Relaxed crystal structures

TaV2C2 (R-3m), relaxed in PBEsol:
{"group": "R-3m", "cell": {"a": 3.005, "c": 20.88}, "sites": [["Ta", "3a", 0, 0, 0], ["V", "6c", 0, 0, 0.2194], ["C", "6c", 0, 0, 0.3986]]}
